Relaxed structures from a DFT study of the reaction BH3(g) → BH2* + H* (dissociative adsorption) at neighbouring atoms of two dimers in one row (bare Si and bare Si) on otherwise H-covered Si(001)-2×1

They can include metastable forms and reference structures, such as a clean host or a free molecule. Learned potentials proposed many of the starting structures, and made any amorphous part.

A slab (BH49Si112), relaxed in r2SCAN+rVV10 with the first 64 atoms held:
162
Lattice="15.3748 0 0 0 15.3748 0 0 0 25" pbc="T T F"
H 1.922 0.789 6
H 5.766 0.789 6
H 9.609 0.789 6
H 13.453 0.789 6
H 1.922 3.055 6
H 5.766 3.055 6
H 9.609 3.055 6
H 13.453 3.055 6
H 1.922 4.633 6
H 5.766 4.633 6
H 9.609 4.633 6
H 13.453 4.633 6
H 1.922 6.899 6
H 5.766 6.899 6
H 9.609 6.899 6
H 13.453 6.899 6
H 1.922 8.476 6
H 5.766 8.476 6
H 9.609 8.476 6
H 13.453 8.476 6
H 1.922 10.742 6
H 5.766 10.742 6
H 9.609 10.742 6
H 13.453 10.742 6
H 1.922 12.32 6
H 5.766 12.32 6
H 9.609 12.32 6
H 13.453 12.32 6
H 1.922 14.586 6
H 5.766 14.586 6
H 9.609 14.586 6
H 13.453 14.586 6
Si 1.922 1.922 6.968
Si 5.766 1.922 6.968
Si 9.609 1.922 6.968
Si 13.453 1.922 6.968
Si 1.922 5.766 6.968
Si 5.766 5.766 6.968
Si 9.609 5.766 6.968
Si 13.453 5.766 6.968
Si 1.922 9.609 6.968
Si 5.766 9.609 6.968
Si 9.609 9.609 6.968
Si 13.453 9.609 6.968
Si 1.922 13.453 6.968
Si 5.766 13.453 6.968
Si 9.609 13.453 6.968
Si 13.453 13.453 6.968
Si 0 1.922 8.327
Si 3.844 1.922 8.327
Si 7.687 1.922 8.327
Si 11.531 1.922 8.327
Si 0 5.766 8.327
Si 3.844 5.766 8.327
Si 7.687 5.766 8.327
Si 11.531 5.766 8.327
Si 0 9.609 8.327
Si 3.844 9.609 8.327
Si 7.687 9.609 8.327
Si 11.531 9.609 8.327
Si 0 13.453 8.327
Si 3.844 13.453 8.327
Si 7.687 13.453 8.327
Si 11.531 13.453 8.327
Si 3.877 0 9.682
Si 7.656 0 9.683
Si 11.571 0.002 9.678
Si 15.346 0.001 9.682
Si 3.875 3.842 9.681
Si 7.655 3.843 9.682
Si 11.571 3.842 9.679
Si 15.344 3.844 9.683
Si 3.876 7.688 9.685
Si 7.654 7.69 9.688
Si 11.555 7.693 9.691
Si 15.341 7.688 9.684
Si 3.875 11.529 9.684
Si 7.655 11.529 9.687
Si 11.557 11.526 9.69
Si 15.34 11.53 9.685
Si 9.617 0.007 10.946
Si 9.616 3.841 10.945
Si 1.924 -0.001 10.959
Si 1.923 3.844 10.958
Si 1.921 7.688 10.959
Si 9.6 7.707 10.979
Si 1.921 11.53 10.959
Si 9.602 11.523 10.975
Si 5.765 -0.001 11.122
Si 13.458 0.003 11.12
Si 5.763 3.84 11.119
Si 13.456 3.844 11.125
Si 5.764 7.691 11.128
Si 13.451 7.686 11.125
Si 5.763 11.523 11.126
Si 13.451 11.528 11.127
Si 1.923 1.922 12.273
Si 9.613 1.924 12.267
Si 1.924 5.766 12.274
Si 9.621 5.76 12.255
Si 1.923 9.609 12.277
Si 9.593 9.621 12.334
Si 1.924 13.452 12.274
Si 9.623 13.463 12.258
Si 5.765 1.92 12.524
Si 13.456 1.922 12.526
Si 5.761 5.761 12.516
Si 13.456 5.765 12.526
Si 5.764 9.609 12.541
Si 13.453 9.605 12.53
Si 5.752 13.448 12.517
Si 13.461 13.458 12.518
Si 7.802 5.742 13.726
Si 7.797 13.467 13.721
Si 0.111 1.922 13.767
Si 3.736 1.921 13.767
Si 7.799 1.919 13.759
Si 11.424 1.924 13.763
Si 0.112 5.766 13.767
Si 3.736 5.766 13.768
Si 11.423 5.763 13.761
Si 0.109 9.608 13.768
Si 3.732 9.611 13.776
Si 7.76 9.601 13.842
Si 11.431 9.607 13.789
Si 3.732 13.45 13.774
Si 0.11 13.454 13.765
Si 11.435 13.465 13.755
Si 0.719 0 14.986
Si 3.127 0.001 14.988
Si 10.814 0.003 14.981
Si 0.72 3.844 14.987
Si 3.128 3.844 14.986
Si 8.406 3.84 14.975
Si 10.813 3.843 14.983
Si 8.399 7.627 14.989
Si 0.72 7.686 14.989
Si 3.129 7.686 14.991
Si 10.81 7.676 14.993
Si 0.711 11.532 14.985
Si 3.118 11.531 14.996
Si 10.86 11.549 14.994
Si 8.473 11.653 15.026
Si 8.406 15.37 14.973
H 6.162 10.611 16.013
B 7.355 10.531 16.114
H 0.182 -0.001 16.379
H 3.662 0.002 16.382
H 11.347 0 16.376
H 0.184 3.843 16.38
H 3.664 3.843 16.38
H 11.347 3.844 16.377
H 7.861 3.855 16.366
H 7.877 7.478 16.373
H 0.182 7.685 16.381
H 3.663 7.684 16.385
H 11.34 7.659 16.389
H 0.17 11.534 16.377
H 3.638 11.536 16.394
H 11.412 11.567 16.381
H 7.863 15.357 16.364
H 7.842 9.77 16.89

A slab (BH49Si112), relaxed in r2SCAN+rVV10 with the first 64 atoms held:
162
Lattice="15.3748 0 0 0 15.3748 0 0 0 25" pbc="T T F"
H 1.922 0.789 6
H 5.766 0.789 6
H 9.609 0.789 6
H 13.453 0.789 6
H 1.922 3.055 6
H 5.766 3.055 6
H 9.609 3.055 6
H 13.453 3.055 6
H 1.922 4.633 6
H 5.766 4.633 6
H 9.609 4.633 6
H 13.453 4.633 6
H 1.922 6.899 6
H 5.766 6.899 6
H 9.609 6.899 6
H 13.453 6.899 6
H 1.922 8.476 6
H 5.766 8.476 6
H 9.609 8.476 6
H 13.453 8.476 6
H 1.922 10.742 6
H 5.766 10.742 6
H 9.609 10.742 6
H 13.453 10.742 6
H 1.922 12.32 6
H 5.766 12.32 6
H 9.609 12.32 6
H 13.453 12.32 6
H 1.922 14.586 6
H 5.766 14.586 6
H 9.609 14.586 6
H 13.453 14.586 6
Si 1.922 1.922 6.968
Si 5.766 1.922 6.968
Si 9.609 1.922 6.968
Si 13.453 1.922 6.968
Si 1.922 5.766 6.968
Si 5.766 5.766 6.968
Si 9.609 5.766 6.968
Si 13.453 5.766 6.968
Si 1.922 9.609 6.968
Si 5.766 9.609 6.968
Si 9.609 9.609 6.968
Si 13.453 9.609 6.968
Si 1.922 13.453 6.968
Si 5.766 13.453 6.968
Si 9.609 13.453 6.968
Si 13.453 13.453 6.968
Si 0 1.922 8.327
Si 3.844 1.922 8.327
Si 7.687 1.922 8.327
Si 11.531 1.922 8.327
Si 0 5.766 8.327
Si 3.844 5.766 8.327
Si 7.687 5.766 8.327
Si 11.531 5.766 8.327
Si 0 9.609 8.327
Si 3.844 9.609 8.327
Si 7.687 9.609 8.327
Si 11.531 9.609 8.327
Si 0 13.453 8.327
Si 3.844 13.453 8.327
Si 7.687 13.453 8.327
Si 11.531 13.453 8.327
Si 3.877 0 9.682
Si 7.656 0 9.683
Si 11.571 0.002 9.678
Si 15.347 0.001 9.682
Si 3.875 3.842 9.681
Si 7.655 3.843 9.681
Si 11.571 3.842 9.679
Si 15.344 3.844 9.683
Si 3.875 7.688 9.685
Si 7.654 7.69 9.688
Si 11.554 7.693 9.692
Si 15.341 7.688 9.684
Si 3.875 11.529 9.684
Si 7.654 11.53 9.687
Si 11.557 11.526 9.691
Si 15.341 11.53 9.685
Si 9.618 0.007 10.945
Si 9.616 3.841 10.945
Si 1.925 -0.001 10.959
Si 1.923 3.844 10.958
Si 1.921 7.688 10.959
Si 9.599 7.707 10.98
Si 1.921 11.53 10.96
Si 9.602 11.523 10.974
Si 5.765 -0.001 11.122
Si 13.459 0.004 11.12
Si 5.763 3.84 11.119
Si 13.456 3.844 11.125
Si 5.764 7.69 11.127
Si 13.45 7.687 11.125
Si 5.763 11.523 11.126
Si 13.451 11.528 11.127
Si 1.924 1.922 12.273
Si 9.614 1.924 12.267
Si 1.924 5.766 12.274
Si 9.621 5.76 12.255
Si 1.922 9.609 12.277
Si 9.592 9.622 12.336
Si 1.925 13.452 12.275
Si 9.624 13.464 12.256
Si 5.765 1.92 12.524
Si 13.457 1.922 12.525
Si 5.76 5.76 12.516
Si 13.456 5.765 12.526
Si 5.763 9.608 12.54
Si 13.453 9.605 12.531
Si 5.752 13.448 12.518
Si 13.462 13.458 12.517
Si 7.802 5.738 13.726
Si 7.799 13.469 13.719
Si 0.112 1.922 13.767
Si 3.736 1.921 13.767
Si 7.799 1.918 13.758
Si 11.424 1.925 13.762
Si 0.112 5.766 13.768
Si 3.736 5.766 13.768
Si 11.424 5.763 13.761
Si 0.109 9.607 13.769
Si 3.731 9.611 13.776
Si 7.757 9.596 13.844
Si 11.43 9.607 13.79
Si 3.732 13.45 13.775
Si 0.111 13.455 13.765
Si 11.436 13.466 13.753
Si 0.719 0 14.986
Si 3.127 0.001 14.988
Si 10.816 0.003 14.98
Si 0.72 3.844 14.987
Si 3.128 3.843 14.987
Si 8.406 3.838 14.975
Si 10.813 3.844 14.982
Si 8.4 7.622 14.988
Si 0.72 7.686 14.989
Si 3.129 7.686 14.992
Si 10.81 7.676 14.994
Si 0.711 11.532 14.986
Si 3.118 11.531 14.996
Si 10.862 11.552 14.994
Si 8.475 11.657 15.028
Si 8.408 15.37 14.973
H 6.156 10.615 15.976
B 7.346 10.521 16.086
H 0.182 -0.001 16.38
H 3.662 0.003 16.382
H 11.348 -0.001 16.375
H 0.184 3.842 16.38
H 3.663 3.843 16.38
H 11.347 3.844 16.377
H 7.861 3.853 16.365
H 7.876 7.476 16.371
H 0.182 7.684 16.382
H 3.664 7.685 16.385
H 11.34 7.658 16.389
H 0.17 11.534 16.377
H 3.637 11.536 16.394
H 11.414 11.571 16.38
H 7.865 15.356 16.364
H 7.82 9.759 16.869
